Relaxed point defects in LaInSe2 (R-3m)

Each is one defect in a periodic cell, named by the atoms that it adds and removes. Nearby atoms may have rearranged, and its site needn't be the most stable one. Unless it was free, the lattice is the bulk crystal's, which may come from another functional.

Se in place of one La atom (In12La11Se25, charge -3), loosely relaxed in r2SCAN+rVV10:
48
Lattice="-8.7121 2.515 -7.6072 -2.178 -8.8024 -7.6072 -10.8901 1.2575 7.6072" pbc="T T T"
In -10.978 -3.827 -11.59
Se -6.543 -6.247 -9.363
Se -10.98 -6.315 -9.265
Se -8.766 -2.407 -9.306
Se -13.126 -2.484 -9.173
La -8.765 -4.99 -7.757
La -17.651 -5.057 -7.555
La -13.143 -5 -7.603
La -15.325 -1.277 -7.553
La -10.895 -1.176 -7.598
Se -6.632 -3.768 -6.115
Se -8.715 -7.464 -6.011
Se -10.911 -3.797 -6.017
Se -13.091 0.11 -5.987
Se -4.568 -7.43 -5.888
Se -15.313 -3.809 -5.937
Se -19.413 -3.511 -5.558
Se -8.843 -0.345 -5.612
In -6.595 -6.208 -4.091
In -8.778 -2.683 -3.95
In -17.345 -2.369 -3.906
In -10.825 1.274 -3.89
In -6.654 1.278 -3.945
In -10.899 -6.177 -3.791
In -15.204 -6.273 -3.683
In -14.813 1.035 -3.7
In -4.536 -2.591 -3.605
In -13.064 -2.445 -3.498
Se -16.923 2.238 -2.249
Se -2.484 -1.391 -1.859
Se -13.077 -4.765 -1.779
Se -6.621 -1.276 -1.635
Se -10.942 -1.225 -1.56
Se -13.117 2.471 -1.576
Se -8.804 -5.074 -1.492
Se -15.165 -1.165 -1.519
Se -18.356 3.013 -0.426
La -4.349 0.051 -0.095
La -15.258 -3.782 -0.024
La -8.729 0.003 0.033
La -17.522 0.171 -0.006
La -10.949 -3.806 0.093
La -13.071 0.037 0.172
Se -8.729 -2.451 1.702
Se -10.846 1.322 1.715
Se -13.127 -2.543 1.754
Se -15.292 1.243 1.766
In -10.981 -1.197 3.908

Se in place of one La atom (In12La11Se25, charge -2, atomic moments summing to 0.6 μB), loosely relaxed in r2SCAN+rVV10:
48
Lattice="-8.7121 2.515 -7.6072 -2.178 -8.8024 -7.6072 -10.8901 1.2575 7.6072" pbc="T T T"
In -10.849 -3.829 -11.614
Se -6.501 -6.278 -9.376
Se -10.972 -6.3 -9.292
Se -8.734 -2.454 -9.271
Se -13.112 -2.576 -9.221
La -8.742 -5.062 -7.736
La -13.084 -5.036 -7.556
La -10.895 -1.207 -7.619
La -6.58 -1.243 -7.529
La -17.495 -5.005 -7.421
Se -4.152 -7.674 -6.199
Se -8.642 -7.574 -6.055
Se -6.605 -3.882 -6.104
Se -10.867 -3.792 -5.993
Se -13.116 0.096 -5.974
Se -15.202 -3.75 -5.896
Se -8.776 -0.266 -5.72
Se -19.213 -3.452 -5.545
In -8.718 -2.627 -4.033
In -17.183 -2.328 -3.907
In -15.301 1.318 -3.95
In -10.869 1.285 -3.927
In -6.61 1.35 -3.923
In -15.176 -6.389 -3.679
In -6.474 -6.367 -3.693
In -10.907 -6.298 -3.714
In -4.582 -2.699 -3.687
In -13.076 -2.401 -3.561
Se -2.556 -1.573 -2.024
Se -13.012 -4.763 -1.903
Se -6.577 -1.289 -1.71
Se -8.679 -5.136 -1.623
Se -10.923 -1.249 -1.607
Se -15.183 -1.156 -1.488
Se -13.15 2.538 -1.543
Se -17.604 2.627 -1.453
La -4.291 -0.023 -0.169
Se -12.99 -7.545 -0.064
La -15.207 -3.804 -0.064
La -8.699 -0.002 -0.058
La -10.898 -3.842 0.017
La -6.541 -3.777 -0.001
La -13.049 0.024 0.132
Se -8.679 -2.458 1.611
Se -13.051 -2.585 1.671
Se -10.811 1.261 1.684
Se -15.288 1.246 1.774
In -10.954 -1.223 3.991

Se in place of one In atom (In11La12Se25, charge +1), loosely relaxed in r2SCAN+rVV10:
48
Lattice="-8.7121 2.515 -7.6072 -2.178 -8.8024 -7.6072 -10.8901 1.2575 7.6072" pbc="T T T"
In -10.908 -4.01 -11.55
Se -8.662 -2.255 -9.57
Se -13.1 -2.404 -9.264
Se -6.463 -6.176 -9.18
Se -10.888 -6.329 -9.14
La -10.872 -1.151 -7.668
La -8.715 -5.03 -7.575
La -17.327 -4.911 -7.602
La -12.991 -4.891 -7.595
La -6.499 -1.264 -7.559
La -4.35 -5.011 -7.472
Se -19.664 -3.787 -6.09
Se -8.671 0.15 -6.085
Se -4.2 -7.621 -6.049
Se -10.808 -3.612 -6.017
Se -12.978 0.083 -5.951
Se -8.623 -7.43 -5.889
Se -15.185 -3.688 -5.912
Se -6.597 -3.725 -5.938
In -6.604 1.308 -3.973
In -10.78 1.264 -3.88
In -15.288 -6.193 -3.8
In -12.945 -2.47 -3.77
In -8.735 -2.424 -3.758
In -15.062 1.345 -3.769
In -6.555 -6.212 -3.739
In -17.274 -2.675 -3.745
In -4.499 -2.381 -3.634
Se -2.308 -1.233 -1.8
Se -8.606 -4.939 -1.68
Se -13.135 -4.828 -1.682
Se -17.171 2.415 -1.677
Se -15.227 -1.305 -1.62
Se -12.991 2.578 -1.639
Se -10.817 -1.166 -1.546
Se -6.647 -1.168 -1.515
La -10.855 -3.779 -0.121
La -13.096 0.056 -0.062
La -4.352 0.066 0
La -6.5 -3.694 0.052
La -8.724 0.09 0.287
Se -15.265 1.35 1.609
Se -11.106 1.4 1.67
Se -8.799 -2.611 1.846
Se -12.83 -2.401 1.904
In -10.795 -1.883 3.549
Se -9.859 0.555 3.852
La -10.849 1.29 7.224

La in place of one Se atom (In12La13Se23, charge +1, atomic moments summing to 0.9 μB), loosely relaxed in r2SCAN+rVV10:
48
Lattice="-8.7121 2.515 -7.6072 -2.178 -8.8024 -7.6072 -10.8901 1.2575 7.6072" pbc="T T T"
In -11.631 -3.767 -11.55
La -8.749 -5.031 -10.73
In -11.431 -6.573 -10.039
Se -13.186 -2.583 -9.328
Se -6.767 -6.234 -8.96
Se -8.802 -2.743 -8.933
La -17.487 -5.102 -7.705
La -13.13 -5.09 -7.676
La -11.014 -1.292 -7.552
La -8.832 2.448 -7.418
La -8.624 -4.976 -6.782
Se -15.339 -3.803 -6.013
Se -19.588 -3.734 -6.048
Se -13.268 -0.101 -5.992
Se -4.561 -7.499 -5.941
Se -11.16 -3.787 -5.893
Se -8.769 -0.192 -5.905
Se -6.226 -3.605 -5.834
In -16.922 -2.207 -4.138
In -4.164 -2.466 -3.994
In -15.357 -6.424 -3.895
In -13.083 -2.52 -3.869
In -6.92 0.643 -3.916
In -15.269 1.265 -3.868
In -11.11 -6.431 -3.658
In -6.683 -6.361 -3.681
In -8.857 -2.626 -3.696
Se -10.876 -1.357 -1.873
Se -15.292 -1.271 -1.759
Se -6.657 -1.328 -1.762
Se -13.173 2.591 -1.847
Se -8.84 -5.121 -1.739
Se -13.144 -5.192 -1.646
Se -17.593 2.527 -1.624
Se -2.198 -1.281 -1.541
La -13.04 0.03 -0.28
La -10.974 -3.779 -0.151
La -15.247 -3.772 -0.055
La -6.634 -3.828 -0.142
La -8.792 -0.017 -0.076
La -4.453 -0.095 0.019
La -17.431 -0.006 -0.044
Se -13.045 -2.402 1.467
Se -15.166 1.2 1.515
Se -8.8 -2.573 1.569
Se -6.665 1.03 1.697
Se -11.013 1.177 1.665
In -11.059 -1.309 3.68

La in place of one Se atom (In12La13Se23, charge +3), relaxed in r2SCAN+rVV10:
48
Lattice="-8.7121 2.515 -7.6072 -2.178 -8.8024 -7.6072 -10.8901 1.2575 7.6072" pbc="T T T"
La -10.924 -6.298 -11.863
In -10.836 -3.221 -10.918
Se -13.019 -2.453 -9.253
Se -6.405 -6.366 -9.236
Se -8.709 -2.366 -9.243
La -8.697 -5.022 -7.7
La -13.082 -5.023 -7.631
La -15.262 -1.27 -7.582
La -17.436 -5.031 -7.55
La -4.323 -5 -7.519
La -10.898 -1.222 -7.474
La -6.496 -1.235 -7.515
Se -4.244 -7.578 -5.991
Se -8.775 -7.477 -6.005
Se -10.86 -3.856 -6.006
Se -19.722 -3.845 -6.034
Se -15.178 -3.786 -5.972
Se -6.632 -3.825 -5.986
Se -8.691 0.12 -5.99
Se -13.121 -0.035 -5.833
In -15.147 -6.277 -3.867
In -10.833 -6.253 -3.92
In -6.602 -6.273 -3.812
In -8.741 -2.58 -3.816
In -17.359 -2.477 -3.771
In -4.39 -2.529 -3.758
In -13.125 -2.603 -3.742
In -15.352 1.258 -3.746
In -11.491 0.917 -3.495
In -6.047 1.041 -3.289
Se -13.071 -4.883 -1.665
Se -2.343 -1.348 -1.686
Se -17.301 2.444 -1.666
Se -8.713 -5.03 -1.64
Se -15.244 -1.252 -1.602
Se -10.978 -1.254 -1.615
Se -6.452 -1.246 -1.644
Se -13.111 2.44 -1.615
La -8.715 -0.011 -0.026
La -10.894 -3.785 0.056
La -13.098 -0.017 0.15
La -4.331 -0.025 0.142
Se -8.687 -2.448 1.634
Se -10.809 1.304 1.597
Se -13.023 -2.525 1.813
Se -15.232 1.299 1.817
In -10.825 -1.169 3.74
La -10.908 1.251 7.18

La in place of one Se atom (In12La13Se23, charge +5), loosely relaxed in r2SCAN+rVV10:
48
Lattice="-8.7121 2.515 -7.6072 -2.178 -8.8024 -7.6072 -10.8901 1.2575 7.6072" pbc="T T T"
La -10.979 -6.356 -11.982
In -10.789 -3.198 -11.125
Se -13.02 -2.568 -9.274
Se -8.692 -2.412 -9.263
Se -6.426 -6.334 -9.246
La -8.564 -4.947 -7.57
La -17.455 -5.018 -7.532
La -4.311 -5.005 -7.492
La -10.904 -1.256 -7.538
La -6.488 -1.229 -7.512
La -13.204 -4.927 -7.399
Se -4.221 -7.633 -6.078
Se -19.813 -3.89 -6.091
Se -8.715 0.149 -6.089
Se -8.765 -7.45 -6.001
Se -10.83 -3.86 -6.008
Se -6.581 -3.792 -5.886
Se -13.127 -0.042 -5.913
Se -15.271 -3.716 -5.843
In -10.789 -6.222 -3.909
In -15.127 -6.252 -3.796
In -6.57 -6.341 -3.714
In -4.461 -2.571 -3.704
In -17.372 -2.495 -3.69
In -8.787 -2.5 -3.722
In -11.637 0.869 -3.654
In -15.295 1.215 -3.655
In -13.113 -2.522 -3.642
In -5.96 1.067 -3.505
Se -13.074 -4.789 -1.673
Se -2.408 -1.385 -1.731
Se -6.558 -1.183 -1.656
Se -17.217 2.4 -1.682
Se -8.718 -5.031 -1.635
Se -15.196 -1.235 -1.534
Se -10.93 -1.205 -1.499
Se -13.054 2.458 -1.499
La -6.549 -3.779 -0.017
La -10.895 -3.801 0.068
La -4.363 -0.018 0.082
La -8.696 -0.174 0.217
La -13.057 0.007 0.23
Se -10.783 1.324 1.66
Se -8.676 -2.574 1.773
Se -15.257 1.324 1.947
Se -13.015 -2.56 1.952
In -10.813 -1.173 3.818
La -10.913 1.246 6.98

La in place of one Se atom (In12La13Se23, charge -1), relaxed in r2SCAN+rVV10:
48
Lattice="-8.7121 2.515 -7.6072 -2.178 -8.8024 -7.6072 -10.8901 1.2575 7.6072" pbc="T T T"
La -10.877 -6.287 -15.072
In -10.884 -3.445 -11.405
La -10.888 -6.243 -9.766
Se -6.409 -6.343 -9.389
Se -13.024 -2.363 -9.367
Se -8.686 -2.399 -9.406
La -12.881 -5.154 -7.889
La -8.939 -5.162 -7.855
La -17.398 -4.984 -7.607
La -4.399 -5.048 -7.57
La -10.858 -1.277 -7.589
La -6.581 -1.285 -7.566
La -15.215 -1.239 -7.578
Se -15.072 -3.847 -6.126
Se -8.756 -7.544 -5.981
Se -6.722 -3.882 -6.047
Se -10.902 -3.802 -5.972
Se -4.392 -7.499 -5.887
Se -19.544 -3.715 -5.926
Se -8.713 -0.063 -5.902
Se -12.983 0.032 -5.808
In -10.901 -6.292 -4.068
In -8.734 -2.586 -3.979
In -6.616 -6.259 -3.947
In -15.067 -6.238 -3.797
In -13.14 -2.661 -3.809
In -15.406 1.273 -3.811
In -17.387 -2.486 -3.73
In -4.273 -2.474 -3.619
In -6.256 1.075 -3.65
In -11.22 1.057 -3.48
Se -6.349 -1.291 -1.753
Se -11.159 -1.3 -1.716
Se -13.247 2.327 -1.705
Se -13.08 -5.062 -1.559
Se -8.651 -4.995 -1.627
Se -15.256 -1.259 -1.564
Se -2.158 -1.238 -1.602
Se -17.452 2.521 -1.561
La -8.726 0.248 -0.32
La -10.833 -3.753 -0.018
La -13.105 -0.007 0.142
La -4.352 0.024 0.054
Se -8.69 -2.314 1.466
Se -10.849 1.277 1.588
Se -13.021 -2.637 1.79
Se -15.34 1.359 1.799
In -10.745 -1.123 3.813

La in place of one Se atom (In12La13Se23, charge -3), loosely relaxed in r2SCAN+rVV10:
48
Lattice="-8.7121 2.515 -7.6072 -2.178 -8.8024 -7.6072 -10.8901 1.2575 7.6072" pbc="T T T"
In -9.659 -3.495 -11.417
La -12.162 -5.308 -10.31
Se -13.265 -2.59 -9.445
Se -6.54 -6.4 -9.251
Se -8.352 -2.32 -9.025
La -8.914 -5.022 -7.892
La -10.916 -1.471 -7.838
La -17.29 -5.017 -7.698
La -4.396 -5.024 -7.626
La -15.205 -1.27 -7.586
La -12.976 -5.011 -7.533
La -6.383 -1.194 -7.212
Se -8.85 -7.469 -6.054
Se -19.549 -4.104 -6.008
Se -6.624 -3.922 -6.018
Se -8.918 -0.084 -6.035
Se -15.266 -3.732 -5.873
Se -12.922 -0.137 -5.899
Se -4.272 -7.588 -5.828
Se -10.793 -3.756 -5.788
In -10.92 -6.359 -3.954
In -17.448 -2.29 -3.994
In -10.832 0.671 -4.026
In -15.217 -6.345 -3.845
In -6.874 -6.146 -3.777
In -13.053 -2.702 -3.756
In -8.609 -2.586 -3.815
In -4.501 -2.298 -3.683
In -15.365 1.286 -3.624
In -6.779 1.327 -3.462
Se -12.958 2.67 -1.848
Se -10.823 -1.562 -1.684
Se -8.757 -4.924 -1.572
Se -6.46 -1.25 -1.551
Se -2.31 -1.272 -1.634
Se -15.281 -1.188 -1.623
Se -17.35 2.41 -1.576
Se -13.017 -5.043 -1.516
La -12.908 0.059 -0.208
La -8.773 0.098 -0.181
La -19.6 3.687 -0.059
La -4.367 0.016 0.158
La -10.924 -3.852 0.352
Se -13.226 -2.324 1.528
Se -14.857 1.357 1.574
Se -8.607 -2.38 1.661
Se -10.826 1.206 1.688
In -10.952 -1.656 3.61

La in place of one Se atom (In12La13Se23, charge +2, atomic moments summing to 0.4 μB), loosely relaxed in r2SCAN+rVV10:
48
Lattice="-8.7121 2.515 -7.6072 -2.178 -8.8024 -7.6072 -10.8901 1.2575 7.6072" pbc="T T T"
La -11.094 -6.405 -11.771
In -10.811 -3.269 -10.984
Se -6.407 -6.358 -9.264
Se -13 -2.5 -9.293
Se -8.703 -2.377 -9.277
La -8.698 -5.023 -7.7
La -13.071 -4.999 -7.554
La -17.452 -5.014 -7.488
La -10.898 -1.227 -7.525
Se -4.258 -7.56 -6.002
Se -8.707 -7.458 -5.982
Se -19.787 -3.878 -5.958
Se -10.816 -3.811 -5.987
Se -6.605 -3.812 -6.013
Se -13.152 -0.055 -6.039
Se -8.681 0.094 -6.006
Se -15.187 -3.719 -5.932
In -15.143 -6.276 -3.84
In -6.581 -6.284 -3.817
In -10.827 -6.244 -3.844
In -8.741 -2.555 -3.809
In -17.388 -2.495 -3.846
In -4.398 -2.528 -3.79
In -13.094 -2.443 -3.729
In -15.204 1.213 -3.723
In -11.739 0.771 -3.404
In -6.077 1.097 -3.329
Se -13.048 -4.895 -1.691
Se -2.29 -1.319 -1.725
Se -6.483 -1.205 -1.676
Se -17.303 2.471 -1.687
Se -8.77 -5.059 -1.639
Se -15.264 -1.265 -1.642
Se -10.827 -1.33 -1.501
Se -13.104 2.606 -1.507
La -6.554 -3.79 -0.06
La -15.205 -3.741 0.048
La -17.379 0.021 0.048
La -13.072 0.002 0.036
La -10.892 -3.801 0.118
La -8.688 -0.021 0.063
La -4.329 -0.026 0.097
Se -10.838 1.29 1.618
Se -8.633 -2.505 1.682
Se -13.058 -2.498 1.789
Se -15.226 1.26 1.786
In -10.826 -1.165 3.779
La -10.891 1.264 7.242

La in place of one Se atom (In12La13Se23, charge +4, atomic moments summing to 0.3 μB), relaxed in r2SCAN+rVV10:
48
Lattice="-8.7121 2.515 -7.6072 -2.178 -8.8024 -7.6072 -10.8901 1.2575 7.6072" pbc="T T T"
La -10.933 -6.308 -11.831
In -10.823 -3.145 -11.11
Se -6.43 -6.354 -9.26
Se -13.006 -2.488 -9.273
Se -8.713 -2.393 -9.266
La -8.668 -5.003 -7.665
La -17.441 -5.021 -7.551
La -13.122 -4.994 -7.574
La -15.255 -1.263 -7.599
La -4.334 -5.016 -7.517
La -10.89 -1.231 -7.5
La -6.516 -1.237 -7.518
Se -4.218 -7.605 -6.002
Se -8.774 -7.476 -6.01
Se -19.756 -3.864 -6.036
Se -10.86 -3.856 -6.01
Se -6.634 -3.827 -5.958
Se -8.699 0.154 -6.003
Se -15.199 -3.769 -5.945
Se -13.112 -0.03 -5.844
In -10.819 -6.243 -3.928
In -15.11 -6.259 -3.84
In -6.594 -6.296 -3.786
In -8.755 -2.562 -3.787
In -13.132 -2.591 -3.723
In -4.431 -2.552 -3.725
In -17.357 -2.476 -3.726
In -15.345 1.246 -3.727
In -11.538 0.885 -3.575
In -5.961 1.014 -3.496
Se -13.075 -4.853 -1.662
Se -2.363 -1.361 -1.706
Se -6.478 -1.214 -1.664
Se -17.276 2.427 -1.664
Se -8.71 -5.027 -1.635
Se -15.232 -1.245 -1.56
Se -10.985 -1.242 -1.585
Se -13.102 2.428 -1.585
La -8.712 -0.062 0.032
La -10.891 -3.794 0.056
La -4.334 -0.014 0.114
La -13.083 -0.007 0.176
Se -10.799 1.311 1.611
Se -8.685 -2.476 1.663
Se -13.026 -2.537 1.873
Se -15.247 1.306 1.878
In -10.796 -1.149 3.767
La -10.912 1.25 7.131

La in place of one Se atom (In12La13Se23, charge -2, atomic moments summing to 0.5 μB), loosely relaxed in r2SCAN+rVV10:
48
Lattice="-8.7121 2.515 -7.6072 -2.178 -8.8024 -7.6072 -10.8901 1.2575 7.6072" pbc="T T T"
La -10.879 -6.29 -15.088
In -10.982 -3.414 -11.381
La -10.748 -6.226 -9.748
Se -13.043 -2.371 -9.395
Se -8.712 -2.441 -9.425
Se -6.393 -6.284 -9.263
La -12.875 -5.145 -7.847
La -8.91 -5.148 -7.753
La -17.414 -5.024 -7.665
La -4.368 -5.031 -7.551
La -10.867 -1.281 -7.616
La -15.232 -1.282 -7.545
Se -15.133 -3.883 -6.092
Se -6.674 -3.82 -6.03
Se -19.539 -3.736 -5.95
Se -8.691 -0.078 -5.98
Se -8.742 -7.553 -5.902
Se -4.38 -7.501 -5.889
Se -10.902 -3.754 -5.933
Se -13.006 0 -5.857
In -10.934 -6.277 -3.951
In -8.727 -2.508 -3.989
In -6.595 -6.236 -3.927
In -15.359 1.248 -3.869
In -15.258 -6.291 -3.802
In -17.456 -2.553 -3.836
In -13.134 -2.639 -3.825
In -4.391 -2.276 -3.63
In -6.111 0.96 -3.429
In -11.113 1.109 -3.32
Se -13.188 2.383 -1.763
Se -8.668 -4.996 -1.659
Se -11.081 -1.332 -1.748
Se -13.075 -5.07 -1.589
Se -6.428 -1.358 -1.6
Se -15.222 -1.31 -1.636
Se -2.183 -1.222 -1.599
Se -17.487 2.555 -1.648
La -8.711 0.275 -0.272
La -17.442 -0.023 -0.065
La -10.847 -3.769 -0.019
La -13.083 -0.011 0.058
La -4.364 0.021 0.083
Se -8.717 -2.349 1.518
Se -15.271 1.285 1.504
Se -10.884 1.273 1.617
Se -13.01 -2.594 1.787
In -10.794 -1.141 3.755

La in place of one In atom (In11La13Se24, charge +2), relaxed in r2SCAN+rVV10:
48
Lattice="-8.7121 2.515 -7.6072 -2.178 -8.8024 -7.6072 -10.8901 1.2575 7.6072" pbc="T T T"
In -10.87 -3.802 -11.412
Se -10.902 -6.298 -9.204
Se -6.591 -6.335 -9.214
Se -13.01 -2.534 -9.218
Se -8.784 -2.544 -9.213
La -17.409 -5.041 -7.647
La -13.076 -5.024 -7.574
La -8.695 -5.023 -7.586
La -10.887 -1.247 -7.53
Se -4.293 -7.499 -6.01
Se -19.587 -3.768 -6.019
Se -15.295 -3.75 -5.984
Se -6.475 -3.741 -6.015
Se -13.135 -0.04 -5.952
Se -8.634 0.027 -6.008
Se -8.8 -7.483 -5.741
Se -10.875 -3.883 -5.737
In -17.467 -2.543 -3.91
In -15.407 -6.299 -3.798
La -10.883 -6.29 -3.81
In -6.366 -6.278 -3.818
In -4.353 -2.515 -3.799
In -13.124 -2.415 -3.801
In -8.611 -2.383 -3.822
In -15.19 1.156 -3.809
In -6.55 1.288 -3.811
In -10.845 1.281 -3.704
Se -12.971 -5.093 -1.875
Se -8.811 -5.088 -1.876
Se -17.429 2.624 -1.877
Se -15.174 -1.219 -1.665
Se -2.237 -1.288 -1.599
Se -10.887 -1.199 -1.629
Se -6.519 -1.202 -1.614
Se -13.013 2.489 -1.631
La -15.25 -3.768 -0.083
La -6.539 -3.775 -0.067
La -17.421 -0.009 -0.084
La -10.885 -3.757 -0.036
La -8.706 -0.018 0.031
La -13.065 0.003 0.063
La -4.353 -0.004 0.076
Se -13.076 -2.574 1.606
Se -8.713 -2.572 1.626
Se -15.301 1.277 1.606
Se -10.785 1.311 1.867
In -10.98 -1.394 3.812
La -10.901 1.244 7.575

In in place of one Se atom (In13La12Se23, charge +1), loosely relaxed in r2SCAN+rVV10:
48
Lattice="-8.7121 2.515 -7.6072 -2.178 -8.8024 -7.6072 -10.8901 1.2575 7.6072" pbc="T T T"
In -11.04 -4.007 -11.747
In -10.901 -6.273 -9.881
Se -13.012 -2.647 -9.435
Se -6.503 -6.194 -9.328
Se -8.612 -2.526 -9.318
La -10.877 -1.275 -7.778
La -17.43 -4.988 -7.552
La -13.093 -5.016 -7.552
La -8.654 -4.991 -7.563
La -6.534 -1.242 -7.599
Se -13.104 -0.02 -6.308
Se -8.642 -7.559 -6.022
Se -4.369 -7.557 -5.999
Se -15.192 -3.656 -6.028
Se -10.871 -3.709 -6.009
Se -8.732 -0.009 -5.986
Se -19.653 -3.792 -5.888
Se -6.515 -3.773 -5.876
In -6.807 1.244 -4.107
In -6.557 -6.435 -3.892
In -8.846 -2.467 -3.907
In -10.866 -6.278 -3.781
In -12.973 -2.138 -3.836
In -14.885 1.172 -3.824
In -15.187 -6.12 -3.706
In -4.406 -2.557 -3.747
In -17.307 -2.437 -3.738
In -11.232 1.081 -3.418
Se -2.114 -1.227 -1.788
Se -6.615 -1.146 -1.835
Se -8.8 -5.088 -1.707
Se -13.041 -5.002 -1.665
Se -17.379 2.519 -1.654
Se -15.124 -1.18 -1.499
Se -11.044 -1.208 -1.391
Se -13.112 2.369 -1.383
La -6.533 -3.775 -0.259
La -4.36 0.015 -0.177
La -15.231 -3.78 -0.011
La -10.861 -3.796 0.034
La -8.713 -0.022 0.044
La -13.104 -0.017 0.402
Se -8.591 -2.529 1.559
Se -10.789 1.312 1.708
Se -13.057 -2.827 1.921
Se -15.508 1.421 1.937
In -10.709 -1.296 3.911
La -10.903 1.244 7.526

In in place of one Se atom (In13La12Se23, charge +3), loosely relaxed in r2SCAN+rVV10:
48
Lattice="-8.7121 2.515 -7.6072 -2.178 -8.8024 -7.6072 -10.8901 1.2575 7.6072" pbc="T T T"
In -10.905 -3.891 -11.807
In -11.014 -6.381 -10.062
Se -6.574 -6.229 -9.3
Se -13.083 -2.593 -9.267
Se -8.693 -2.577 -9.304
La -10.877 -1.31 -7.718
La -17.415 -4.99 -7.621
La -4.375 -5.028 -7.62
La -6.546 -1.274 -7.629
La -15.199 -1.229 -7.574
La -8.639 -4.984 -7.513
La -13.162 -4.985 -7.419
Se -4.306 -7.6 -6.024
Se -8.698 -7.528 -5.977
Se -10.875 -3.767 -5.98
Se -8.732 0.07 -6.023
Se -19.667 -3.811 -5.95
Se -6.543 -3.775 -5.899
Se -15.275 -3.71 -5.893
Se -12.849 0.129 -5.869
In -10.819 1.297 -4.377
In -6.635 1.302 -4.206
In -10.821 -6.245 -3.879
In -6.544 -6.339 -3.695
In -15.271 -6.213 -3.716
In -4.454 -2.571 -3.679
In -17.377 -2.49 -3.721
In -8.766 -2.501 -3.698
In -12.998 -2.421 -3.644
In -15.133 1.276 -3.65
Se -13.068 -4.945 -1.693
Se -2.233 -1.284 -1.728
Se -6.615 -1.232 -1.661
Se -17.347 2.477 -1.693
Se -8.627 -4.979 -1.642
Se -15.162 -1.208 -1.541
Se -10.958 -1.18 -1.486
Se -13.042 2.424 -1.496
La -4.405 0.042 -0.114
La -10.857 -3.787 -0.011
La -8.715 -0.107 0.201
La -13.068 0.009 0.238
Se -8.674 -2.582 1.716
Se -10.833 1.292 1.753
Se -13.056 -2.784 1.861
Se -15.477 1.4 1.858
In -10.839 -1.318 3.894
La -10.886 1.257 7.361

In in place of one Se atom (In13La12Se23, charge -1, atomic moments summing to 1 μB), loosely relaxed in r2SCAN+rVV10:
48
Lattice="-8.7121 2.515 -7.6072 -2.178 -8.8024 -7.6072 -10.8901 1.2575 7.6072" pbc="T T T"
La -10.896 -6.293 -15.126
In -10.87 -3.802 -11.172
In -10.958 -6.324 -9.649
Se -6.518 -6.277 -9.288
Se -13.044 -2.558 -9.311
Se -8.697 -2.507 -9.285
La -17.439 -5.025 -7.577
La -13.076 -5.029 -7.581
La -8.689 -5.019 -7.588
La -10.89 -1.249 -7.64
Se -13.159 -0.055 -6.138
Se -8.669 -7.539 -5.952
Se -4.397 -7.515 -5.98
Se -6.495 -3.753 -5.951
Se -15.247 -3.708 -5.979
Se -10.867 -3.742 -5.951
Se -8.708 -0.049 -5.97
Se -19.576 -3.757 -5.905
In -6.485 -6.358 -3.896
In -17.401 -2.498 -3.933
In -4.331 -2.503 -3.902
In -8.745 -2.447 -3.89
In -15.24 -6.278 -3.771
In -10.895 -6.291 -3.751
In -13.012 -2.355 -3.832
In -15.09 1.231 -3.826
In -6.542 1.299 -3.558
In -11.07 1.173 -3.476
Se -8.796 -5.081 -1.7
Se -15.224 -1.238 -1.678
Se -6.56 -1.214 -1.708
Se -2.129 -1.228 -1.682
Se -13.059 -5.062 -1.648
Se -10.882 -1.294 -1.612
Se -17.448 2.539 -1.647
Se -13.1 2.54 -1.609
La -6.566 -3.787 -0.167
La -15.225 -3.766 -0.028
La -10.891 -3.79 0.026
La -17.418 0.019 -0.022
La -13.061 0.003 0.014
La -8.712 -0.007 0.025
La -4.353 -0.006 -0.036
Se -8.66 -2.551 1.626
Se -13.074 -2.503 1.652
Se -15.239 1.242 1.653
Se -10.892 1.254 1.68
In -10.88 -1.255 3.843

In in place of one Se atom (In13La12Se23, charge -3), loosely relaxed in r2SCAN+rVV10:
48
Lattice="-8.7121 2.515 -7.6072 -2.178 -8.8024 -7.6072 -10.8901 1.2575 7.6072" pbc="T T T"
In -10.898 -3.699 -11.016
In -10.894 -6.283 -9.549
Se -6.517 -6.264 -9.228
Se -13.118 -2.529 -9.227
Se -8.673 -2.512 -9.212
La -17.441 -5.013 -7.624
La -13.033 -5.043 -7.602
La -8.74 -5.048 -7.604
La -10.895 -1.256 -7.628
La -8.716 2.508 -7.558
Se -13.141 -0.047 -6.098
Se -4.384 -7.528 -6.013
Se -19.595 -3.764 -5.994
Se -8.718 -0.03 -5.997
Se -8.647 -7.57 -5.899
Se -15.291 -3.76 -5.903
Se -10.883 -3.706 -5.895
Se -6.457 -3.736 -5.945
In -15.418 -6.343 -3.876
In -6.437 -6.314 -3.882
In -17.502 -2.558 -3.895
In -4.322 -2.492 -3.897
In -13.004 -2.374 -3.867
In -8.69 -2.436 -3.878
In -15.114 1.248 -3.864
In -10.935 -6.316 -3.796
In -6.491 1.217 -3.415
In -10.916 1.261 -3.439
Se -15.293 -1.274 -1.757
Se -13.067 -5.062 -1.688
Se -8.749 -5.052 -1.743
Se -10.761 -1.341 -1.71
Se -2.17 -1.253 -1.677
Se -17.45 2.529 -1.683
Se -13.081 2.667 -1.704
Se -6.571 -1.293 -1.623
La -13.01 0.034 -0.233
La -15.231 -3.755 -0.035
La -10.888 -3.791 -0.025
La -6.595 -3.803 -0.048
La -17.404 0.012 -0.014
La -8.705 0.033 0.004
La -4.359 -0.008 -0.023
Se -13.043 -2.385 1.452
Se -15.115 1.218 1.462
Se -8.731 -2.566 1.702
Se -10.971 1.202 1.657
In -11.042 -1.394 3.728
